Relaxed structures from a DFT study of SiHOH adsorbed on Mo(111)

They can include metastable forms and reference structures, such as a clean host or a free molecule. Learned potentials proposed many of the starting structures, and made any amorphous part.

A slab (H2Mo84OSi), relaxed in rev-vdW-DF2 with the first 42 atoms held:
88
Lattice="11.7814 0 0 -5.8907 10.203 0 0 0 25" pbc="T T F"
Mo 9.257 0.486 6
Mo 1.683 1.943 6
Mo 5.891 3.401 6
Mo -1.683 4.859 6
Mo 2.525 6.316 6
Mo 6.732 7.774 6
Mo -0.841 9.231 6
Mo 6.732 0.972 6.909
Mo -0.841 2.429 6.909
Mo 3.366 3.887 6.909
Mo 7.574 5.344 6.909
Mo 0 6.802 6.909
Mo 4.208 8.26 6.909
Mo -3.366 9.717 6.909
Mo 0 0 7.818
Mo 4.208 1.458 7.818
Mo 8.415 2.915 7.818
Mo 0.842 4.373 7.818
Mo 5.049 5.83 7.818
Mo -2.525 7.288 7.818
Mo 1.683 8.745 7.818
Mo 9.257 0.486 8.727
Mo 1.683 1.943 8.727
Mo 5.891 3.401 8.727
Mo -1.683 4.859 8.727
Mo 2.525 6.316 8.727
Mo 6.732 7.774 8.727
Mo -0.841 9.231 8.727
Mo 6.732 0.972 9.636
Mo -0.841 2.429 9.636
Mo 3.366 3.887 9.636
Mo 7.574 5.344 9.636
Mo 0 6.802 9.636
Mo 4.208 8.26 9.636
Mo -3.366 9.717 9.636
Mo 0 0 10.545
Mo 4.208 1.458 10.545
Mo 8.415 2.915 10.545
Mo 0.842 4.373 10.545
Mo 5.049 5.83 10.545
Mo -2.525 7.288 10.545
Mo 1.683 8.745 10.545
Mo -1.686 4.859 11.442
Mo 9.256 0.482 11.467
Mo 1.685 1.943 11.47
Mo 5.885 3.404 11.468
Mo 2.529 6.32 11.467
Mo 6.734 7.776 11.47
Mo -0.84 9.232 11.469
Mo 6.729 0.964 12.395
Mo -0.838 2.422 12.391
Mo 3.369 3.888 12.401
Mo 7.566 5.341 12.393
Mo 0.003 6.802 12.394
Mo 4.205 8.253 12.404
Mo -3.371 9.714 12.407
Mo 11.772 0.008 13.291
Mo 4.207 1.459 13.296
Mo 8.405 2.905 13.263
Mo 0.842 4.377 13.266
Mo 5.055 5.828 13.3
Mo -2.522 7.288 13.277
Mo 1.668 8.738 13.303
Mo -1.68 4.841 14.141
Mo 9.231 0.49 14.28
Mo 1.685 1.968 14.287
Mo 5.914 3.391 14.294
Mo 2.52 6.294 14.287
Mo 6.737 7.787 14.296
Mo -0.869 9.229 14.292
Mo 6.729 0.968 15.03
Mo -0.851 2.412 15.025
Mo 3.368 3.888 15.03
Mo 7.573 5.337 15.042
Mo 4.198 8.257 15.02
Mo -3.384 9.745 15.029
Mo 0.008 6.807 15.057
Mo 11.763 0.013 15.745
Mo 4.207 1.464 15.747
Mo 8.403 2.888 15.817
Mo 0.818 4.357 15.827
Mo 5.049 5.837 15.752
Mo -2.52 7.246 15.765
Mo 1.68 8.754 15.761
Si -1.644 5.007 16.657
H -0.211 4.559 17.411
O 9.22 3.856 17.68
H 9.782 3.257 18.212

A slab (H2Mo84OSi), relaxed in rev-vdW-DF2 with the first 42 atoms held:
88
Lattice="11.7814 0 0 -5.8907 10.203 0 0 0 25" pbc="T T F"
Mo 9.257 0.486 6
Mo 1.683 1.943 6
Mo 5.891 3.401 6
Mo -1.683 4.859 6
Mo 2.525 6.316 6
Mo 6.732 7.774 6
Mo -0.841 9.231 6
Mo 6.732 0.972 6.909
Mo -0.841 2.429 6.909
Mo 3.366 3.887 6.909
Mo 7.574 5.344 6.909
Mo 0 6.802 6.909
Mo 4.208 8.26 6.909
Mo -3.366 9.717 6.909
Mo 0 0 7.818
Mo 4.208 1.458 7.818
Mo 8.415 2.915 7.818
Mo 0.842 4.373 7.818
Mo 5.049 5.83 7.818
Mo -2.525 7.288 7.818
Mo 1.683 8.745 7.818
Mo 9.257 0.486 8.727
Mo 1.683 1.943 8.727
Mo 5.891 3.401 8.727
Mo -1.683 4.859 8.727
Mo 2.525 6.316 8.727
Mo 6.732 7.774 8.727
Mo -0.841 9.231 8.727
Mo 6.732 0.972 9.636
Mo -0.841 2.429 9.636
Mo 3.366 3.887 9.636
Mo 7.574 5.344 9.636
Mo 0 6.802 9.636
Mo 4.208 8.26 9.636
Mo -3.366 9.717 9.636
Mo 0 0 10.545
Mo 4.208 1.458 10.545
Mo 8.415 2.915 10.545
Mo 0.842 4.373 10.545
Mo 5.049 5.83 10.545
Mo -2.525 7.288 10.545
Mo 1.683 8.745 10.545
Mo 9.261 0.487 11.468
Mo 1.682 1.94 11.466
Mo 5.889 3.405 11.469
Mo -1.687 4.854 11.461
Mo 2.528 6.317 11.462
Mo 6.731 7.775 11.466
Mo -0.839 9.235 11.461
Mo -0.001 6.798 12.331
Mo 6.733 0.966 12.398
Mo -0.836 2.427 12.401
Mo 3.358 3.881 12.404
Mo 7.575 5.345 12.399
Mo 4.206 8.259 12.405
Mo -3.371 9.706 12.401
Mo 4.193 1.458 13.293
Mo 8.41 2.912 13.29
Mo 0.836 4.381 13.277
Mo 5.05 5.827 13.297
Mo -2.514 7.288 13.271
Mo 1.677 8.74 13.293
Mo -5.891 10.202 13.3
Mo -1.69 4.868 14.24
Mo -0.873 9.228 14.249
Mo 9.251 0.479 14.297
Mo 1.673 1.952 14.291
Mo 5.874 3.395 14.282
Mo 2.53 6.302 14.258
Mo 6.759 7.77 14.284
Mo 6.713 0.951 15.016
Mo -0.842 2.452 15.034
Mo 3.34 3.886 15.036
Mo 7.587 5.348 15.025
Mo 0.002 6.822 15.001
Mo 4.199 8.247 15.023
Mo -3.363 9.687 15.036
Mo 4.192 1.456 15.742
Mo 8.385 2.9 15.729
Mo 5.05 5.827 15.742
Mo 5.883 10.201 15.743
Mo 0.787 4.387 15.819
Mo 1.657 8.746 15.76
Mo -2.479 7.264 15.859
Si -0.277 6.15 17.411
H -2.461 5.332 17.623
O -2.039 6.21 17.751
H 0.22 6.896 18.622
